Relaxed surfaces of AgCuMgSiTe4 (I-4)

Miller indices refer to the conventional cell with roughly a = 6.2 Å, c = 12.1 Å. A slab's termination, or an adsorbate's site, needn't be the most stable one. Unless it was free, the lattice is the bulk crystal's, which may come from another functional.

A (101) slab (6 Ag, 6 Cu, 6 Mg, 6 Si and 24 Te atoms), relaxed in r2SCAN+rVV10 with the first 22 atoms held:
48
Lattice="7.4295 0 0 -2.211 11.3071 0 0 0 30.9715" pbc="T T F"
Te 3.738 3.644 12.011
Te -1.083 9.297 12.011
Mg 1.106 2.919 12.724
Mg 3.715 8.572 12.724
Te -0.19 5.273 13.584
Te 2.419 10.927 13.584
Cu 4.82 4.633 14.105
Cu 0 10.287 14.105
Te 0.925 1.062 14.841
Te 3.534 6.716 14.841
Si 5.926 0.694 15.486
Si 1.106 6.348 15.486
Te 4.77 2.9 15.983
Te -0.05 8.553 15.983
Ag 2.211 2.408 16.867
Ag 4.82 8.062 16.867
Te 1.128 4.848 17.535
Te 3.738 10.502 17.535
Mg 5.926 4.123 18.248
Mg 1.106 9.776 18.248
Te 2.021 0.824 19.108
Te 4.63 6.477 19.108
Te 5.107 9.801 7.934
Te 2.384 4.443 7.978
Te 6.012 5.685 9.027
Te 1.257 11.061 9.046
Cu 0.246 3.83 9.239
Cu 3.098 9.317 9.284
Mg 2.599 2.29 9.566
Si 3.73 5.299 9.942
Si -1.142 10.654 9.865
Te -0.083 1.676 10.531
Te 2.415 7.359 10.635
Ag 4.642 1.067 11.219
Ag -0.252 6.754 11.229
Cu 7.012 0.056 19.722
Cu 2.215 5.794 19.683
Te 5.834 2.269 20.34
Te 0.826 7.932 20.35
Si 3.387 2.116 21.019
Si 5.833 7.397 21.13
Te 4.524 9.56 21.579
Te 2.339 4.251 21.693
Mg -0.66 10.953 21.69
Ag -0.363 4.154 21.871
Ag 1.804 9.754 22.057
Te 3.422 0.819 23.221
Te 5.866 6.172 23.205

A (101) slab (3 Ag, 3 Cu, 3 Mg, 3 Si and 12 Te atoms), relaxed in r2SCAN+rVV10 with the first 10 atoms held:
24
Lattice="6.2266 0 0 -3.1133 6.7458 0 0 0 30.0876" pbc="T T F"
Te 1.595 5.989 11.84
Ag 3.113 3.872 12.724
Te 1.352 1.867 13.392
Mg 0 6.526 14.105
Te -1.595 4.364 14.965
Cu 0 2.435 15.486
Te 4.875 0.395 16.222
Si 3.113 5.09 16.867
Te 1.595 3.116 17.364
Ag 3.113 0.998 18.248
Te 0.961 4.555 7.353
Ag 2.768 6.206 8.211
Mg 2.494 3.195 9.118
Te 1.65 0.528 9.544
Cu 0.343 5.216 9.736
Te -1.294 3.323 10.667
Si -0.008 1.217 11.347
Te -1.819 5.758 18.925
Mg 0.062 3.816 19.64
Te 4.832 1.496 20.41
Cu 2.975 6.07 21.041
Si 2.715 1.909 21.609
Te 1.623 4.123 21.963
Te -1.296 6.693 22.649

A (103) slab (4 Ag, 4 Cu, 4 Mg, 4 Si and 16 Te atoms), relaxed in r2SCAN+rVV10 with the first 12 atoms held:
32
Lattice="6.2266 0 0 -3.1133 11.0927 0 0 0 27.5488" pbc="T T F"
Te 1.761 6.942 11.573
Cu 3.113 9.078 11.951
Te 1.519 11.01 12.46
Mg 0 2.221 12.791
Te 4.465 4.385 13.211
Ag 0 6.457 13.63
Te -1.519 8.733 13.918
Si 0 10.693 14.47
Te 1.761 1.699 14.932
Cu 3.113 3.836 15.31
Te 1.519 5.767 15.819
Mg 3.113 8.071 16.15
Te 1.444 8.282 7.365
Te 4.942 1.317 7.746
Si 2.464 10.162 8.476
Te 4.462 5.193 8.984
Cu -0.324 3.121 9.208
Mg -0.149 7.426 9.5
Te -1.75 9.851 9.919
Ag 3.546 0.668 10.008
Te 1.715 2.778 10.601
Si 3.124 4.857 11.089
Te 1.463 10.35 16.514
Te 4.78 3.394 17.213
Ag 0.402 1.13 17.271
Si -0.095 5.484 17.791
Cu -0.416 10.346 18.134
Te -1.212 7.763 18.249
Mg 2.479 2.732 18.783
Ag 2.993 6.516 19.357
Te 1.341 0.468 19.746
Te 1.043 4.873 19.963

A (102) slab (5 Ag, 5 Cu, 5 Mg, 5 Si and 20 Te atoms), relaxed in r2SCAN+rVV10 with the first 8 atoms held:
40
Lattice="6.2266 0 0 0 17.2724 0 0 0 23.313" pbc="T T F"
Te 1.595 4.191 11.515
Ag 3.113 1.902 11.675
Si 3.113 6.22 11.675
Te 1.761 8.369 11.72
Cu 3.113 10.538 11.675
Mg 3.113 14.856 11.675
Te 1.352 17.061 11.667
Te 1.519 12.532 11.798
Te 1.821 13.014 6.809
Te 1.158 4.372 6.941
Te 1.298 8.932 7.31
Te 1.395 17.098 7.517
Ag 2.42 6.512 7.987
Cu 2.754 15.017 8.022
Si 2.356 11.014 8.13
Mg 2.462 2.366 8.171
Ag 0.509 12.737 9.214
Cu 0.273 4.171 9.293
Te 4.825 14.906 9.419
Te 4.431 10.917 9.51
Si 6.154 17.085 9.535
Te 4.931 2.037 9.585
Te 4.598 6.068 9.611
Mg 6.024 8.455 9.635
Te 4.811 10.434 13.634
Mg 6.136 4.128 13.783
Te 4.468 6.342 13.809
Si 6.127 12.584 13.814
Te 4.848 14.783 13.878
Cu 0.149 16.855 13.921
Te 4.696 1.634 13.951
Ag 0.444 8.215 14.171
Si 2.598 1.826 15.225
Mg 2.566 10.128 15.343
Ag 2.558 14.754 15.309
Cu 2.51 6.188 15.398
Te 1.594 3.927 16.041
Te 1.169 12.502 15.955
Te 1.472 17.119 16.109
Te 1.486 8.051 16.672

A (001) slab (6 Ag, 6 Cu, 6 Mg, 6 Si and 24 Te atoms), relaxed in r2SCAN+rVV10 with the first 28 atoms held:
48
Lattice="6.2266 0 0 0 12.4533 0 0 0 32.3531" pbc="T T F"
Te 1.761 1.519 11.714
Te 4.465 4.708 11.714
Te 1.761 7.745 11.714
Te 4.465 10.935 11.714
Ag 0 0 13.184
Cu 3.113 3.113 13.184
Ag 0 6.227 13.184
Cu 3.113 9.34 13.184
Te 4.708 1.761 14.655
Te 1.519 4.465 14.655
Te 4.708 7.988 14.655
Te 1.519 10.692 14.655
Mg 3.113 0 16.177
Si 0 3.113 16.177
Mg 3.113 6.227 16.177
Si 0 9.34 16.177
Te 1.352 1.595 17.698
Te 4.875 4.632 17.698
Te 1.352 7.821 17.698
Te 4.875 10.858 17.698
Cu 0 0 19.169
Ag 3.113 3.113 19.169
Cu 0 6.227 19.169
Ag 3.113 9.34 19.169
Te 4.632 1.352 20.639
Te 1.595 4.875 20.639
Te 4.632 7.579 20.639
Te 1.595 11.101 20.639
Ag 2.953 3.251 8.082
Cu 0.133 12.255 8.243
Te 1.384 5.238 8.615
Te 4.536 7.612 8.554
Te 1.965 10.769 8.579
Te 4.643 1.387 8.767
Si 3.168 6.312 10.141
Mg 6.182 9.24 10.105
Mg 0.12 3.284 10.207
Si 3.067 12.381 10.222
Si 3.06 0.082 22.126
Mg 6.189 3.206 22.239
Si 3.177 6.133 22.212
Mg 0.119 9.187 22.164
Te 4.467 10.926 23.593
Te 2.064 1.779 23.727
Te 4.51 4.792 23.796
Te 1.477 7.308 23.785
Cu 2.891 9.195 24.099
Ag 0.113 0.16 24.262
